Relaxed point defects in V2Ti4C5 (C2/m)

Each is one defect in a periodic cell, named by the atoms that it adds and removes. Nearby atoms may have rearranged, and its site needn't be the most stable one. Unless it was free, the lattice is the bulk crystal's, which may come from another functional.

Cu in place of one Ti atom (C40CuTi31V16), relaxed in r2SCAN:
88
Lattice="-3.5954 0 9.8566 10.5508 0 -0.1032 -3.4777 8.9844 -4.8767" pbc="T T T"
Ti 0.069 7.394 -3.678
Ti 5.346 7.404 -3.728
C 0.897 5.946 -2.47
C 6.178 5.951 -2.519
C 3.536 7.531 -2.49
C 0.905 8.98 -2.467
C -1.737 4.493 -2.434
C -1.733 7.524 -2.436
V 7.206 4.495 -1.408
Ti 4.388 2.901 -1.291
V 1.955 4.48 -1.347
Ti 4.374 6.078 -1.28
Ti 1.731 7.389 -1.25
V -0.691 8.969 -1.334
Ti -0.899 2.891 -1.21
Ti -0.907 6.068 -1.222
Ti -3.544 7.401 -1.203
C 7.927 3.047 -0.068
C 5.276 7.536 -0.054
C -0.024 1.435 -0.002
C 5.266 1.448 -0.048
C 2.658 3.071 -0.047
C -2.642 5.947 0.021
C 2.638 5.934 -0.026
C 0.003 7.525 0.002
Ti 3.515 1.598 1.195
Ti 8.849 1.617 1.156
Cu 0.931 2.91 1.226
Ti 6.179 2.9 1.173
Ti 0.908 6.063 1.231
Ti 6.184 6.076 1.169
Ti -1.725 7.397 1.246
Ti 3.546 7.393 1.194
V 0.715 0.033 1.333
V 5.989 -0.001 1.281
V 3.315 4.487 1.311
V 0.713 8.979 1.334
V -1.93 4.489 1.39
C 7.01 1.451 2.384
C 4.357 3.035 2.407
C 7 4.494 2.391
C 4.376 5.941 2.406
C 1.741 7.528 2.44
C -0.893 0.016 2.457
C 1.743 1.404 2.491
C -0.939 3.08 2.487
C 1.741 4.525 2.452
C -0.896 5.94 2.46
C -3.535 7.53 2.488
V 8.047 0.006 3.48
V 0.137 4.498 3.543
V 5.39 4.493 3.508
V 2.766 8.972 3.519
Ti -0.065 1.617 3.645
Ti 5.2 1.584 3.626
Ti 2.552 2.886 3.633
Ti -2.73 2.902 3.721
Ti -2.713 6.084 3.706
Ti 2.574 6.084 3.66
Ti -5.342 7.401 3.725
Ti -0.066 7.402 3.678
C -1.799 1.45 4.929
C 3.473 1.454 4.872
C 0.84 3.044 4.889
C 6.111 3.037 4.851
C 0.838 5.944 4.902
C -1.797 7.532 4.926
C 3.477 7.531 4.873
C -4.436 5.942 4.953
Ti 1.752 1.586 6.123
Ti 7.021 1.582 6.083
Ti 4.385 2.907 6.105
Ti 4.387 6.077 6.099
Ti -0.888 2.896 6.153
V 1.549 4.492 6.226
Ti -0.889 6.074 6.153
V -1.09 0.001 6.255
V -3.725 4.494 6.297
C 2.582 0.001 7.339
C 5.218 1.45 7.32
C 2.577 3.035 7.341
C -2.693 0 7.39
C -0.06 1.449 7.365
C -2.693 3.039 7.414
C -0.052 4.491 7.359
V 0.974 0.001 8.464
Ti -1.877 1.601 8.638
Ti 3.418 1.583 8.555

Cu in place of one V atom (C40CuTi32V15), relaxed in r2SCAN:
88
Lattice="-3.5954 0 9.8566 10.5508 0 -0.1032 -3.4777 8.9844 -4.8767" pbc="T T T"
Ti 0.065 7.403 -3.665
Ti 5.37 7.417 -3.741
C 3.536 4.493 -2.489
C 0.903 5.942 -2.459
C 6.188 5.968 -2.523
C 3.534 7.531 -2.488
C -1.742 4.5 -2.442
C -1.688 7.503 -2.413
V 1.935 4.489 -1.359
V 7.189 4.51 -1.42
Ti 4.365 2.903 -1.273
Ti 4.372 6.081 -1.282
Ti -0.926 2.919 -1.246
Ti -0.898 6.066 -1.208
Ti -3.53 7.416 -1.206
Ti 1.734 7.393 -1.244
C 5.279 1.45 -0.052
C 7.915 3.036 -0.071
C -0.001 1.479 -0.049
C 2.637 3.022 -0.026
C -2.645 5.947 0.026
C 2.636 5.932 -0.027
C 0 7.527 0.008
C 5.274 7.534 -0.05
Ti 8.847 1.567 1.136
Ti 3.543 1.581 1.211
Ti 0.92 2.864 1.231
Ti 6.183 2.902 1.172
Ti 0.899 6.061 1.224
Ti 6.183 6.08 1.18
Ti 3.539 7.391 1.191
Cu 0.746 0 1.317
V 5.986 0 1.293
V 3.342 4.486 1.307
Ti -1.73 7.398 1.255
V -1.923 4.479 1.366
C 4.381 0 2.421
C 9.568 0 2.421
C 7.011 1.454 2.389
C 4.38 3.042 2.417
C 1.736 4.485 2.435
C 4.371 5.939 2.406
C 1.729 7.523 2.432
C 1.789 1.481 2.464
C -0.885 3.016 2.457
C -3.537 4.492 2.491
C -0.903 5.936 2.466
C -3.536 7.533 2.487
V 8.043 0 3.495
V 5.413 4.496 3.517
V 2.798 0 3.574
Ti 5.211 1.591 3.633
V 0.116 4.474 3.56
Ti 2.551 6.066 3.631
Ti -0.052 1.568 3.671
Ti -2.701 2.903 3.698
Ti 2.58 2.918 3.668
Ti -2.708 6.081 3.707
Ti -5.367 7.397 3.726
Ti -0.071 7.397 3.678
C 6.114 3.052 4.849
C 3.477 7.506 4.828
C -1.799 1.451 4.93
C 3.478 1.457 4.885
C 0.833 3.037 4.903
C 0.842 5.948 4.908
C -1.794 7.535 4.928
C -4.436 5.963 4.954
Ti 1.748 1.586 6.131
Ti 7.017 1.593 6.068
Ti 4.376 2.923 6.1
Ti 4.397 6.121 6.108
V 4.19 0 6.21
Ti -0.89 2.905 6.16
V 1.554 4.506 6.243
Ti -0.891 6.083 6.152
V -1.097 0 6.26
V -3.731 4.499 6.287
C 2.577 0 7.343
C 7.846 0 7.281
C 5.206 1.462 7.308
C 2.575 3.049 7.343
C -0.058 1.451 7.364
C -2.702 3.045 7.386
V 6.22 0 8.384
V 0.957 0 8.48
Ti -1.89 1.587 8.603
Ti 3.407 1.588 8.554

Cu in place of one C atom (C39CuTi32V16), relaxed in r2SCAN:
88
Lattice="-3.5954 0 9.8566 10.5508 0 -0.1032 -3.4777 8.9844 -4.8767" pbc="T T T"
Ti 0.081 7.391 -3.66
Ti 5.372 7.453 -3.743
V -2.599 8.858 -3.248
C 0.911 5.945 -2.467
C 6.171 5.953 -2.516
C 3.543 7.548 -2.494
C -1.706 7.473 -2.349
V 1.926 4.49 -1.372
V 7.188 4.484 -1.411
Ti 4.394 2.932 -1.274
Ti -0.929 2.993 -1.268
Ti 4.371 6.077 -1.292
Ti 1.741 7.392 -1.253
Ti -0.883 6.027 -1.189
Ti -3.561 7.361 -1.153
C 5.275 1.456 -0.052
C 7.919 3.036 -0.072
C 5.275 7.524 -0.052
Cu 0 1.036 0
C 2.631 3.036 -0.031
C -2.639 5.927 0.04
C 2.639 5.927 -0.04
C 0 7.518 0
Ti 3.525 1.581 1.194
Ti 6.156 2.932 1.171
Ti 0.883 6.027 1.189
Ti 6.18 6.077 1.188
Ti 3.561 7.361 1.153
V 5.988 0.009 1.287
Ti 8.699 1.627 1.254
Ti 0.929 2.993 1.268
V 3.362 4.484 1.308
Ti -1.741 7.392 1.253
V -1.926 4.49 1.372
C 1.706 7.473 2.349
C 4.39 0.005 2.425
C 6.994 1.48 2.418
C 4.376 3.045 2.417
C 1.745 4.493 2.446
C 4.38 5.953 2.413
C -0.876 0.001 2.527
C 1.754 1.447 2.485
C -0.903 3.054 2.482
C -3.547 4.509 2.503
C -0.911 5.945 2.467
C -3.543 7.548 2.494
V 2.599 8.858 3.248
V 8.043 0.001 3.509
V 5.397 4.518 3.522
V 2.812 0.003 3.598
Ti 5.212 1.605 3.619
V 0.13 4.504 3.58
Ti -0.071 1.604 3.69
Ti -2.712 2.941 3.729
Ti 2.578 2.921 3.663
Ti -2.717 6.093 3.708
Ti 2.577 6.065 3.652
Ti -0.081 7.391 3.66
Ti -5.372 7.453 3.743
C 6.106 3.06 4.848
C -1.798 1.462 4.928
C 3.478 1.459 4.877
C 0.85 3.06 4.906
C 0.845 5.971 4.903
C -1.798 7.546 4.928
C 3.478 7.622 4.877
C -4.44 5.971 4.954
Ti 1.743 1.605 6.135
Ti 7.026 1.604 6.063
Ti -0.883 2.941 6.128
Ti 4.377 2.921 6.091
Ti -0.878 6.093 6.148
Ti 4.379 6.065 6.101
V -1.088 0.001 6.245
V 4.144 0.003 6.156
V 1.558 4.518 6.232
V -3.725 4.504 6.277
C 7.831 0.001 7.227
C 2.565 0.005 7.328
C 5.201 1.447 7.269
C -0.038 1.48 7.335
C 2.58 3.045 7.336
C 5.21 4.493 7.307
C -2.692 3.054 7.374
C -0.048 4.509 7.354
V 0.967 0.009 8.466
Ti -1.744 1.627 8.5
Ti 3.431 1.581 8.559
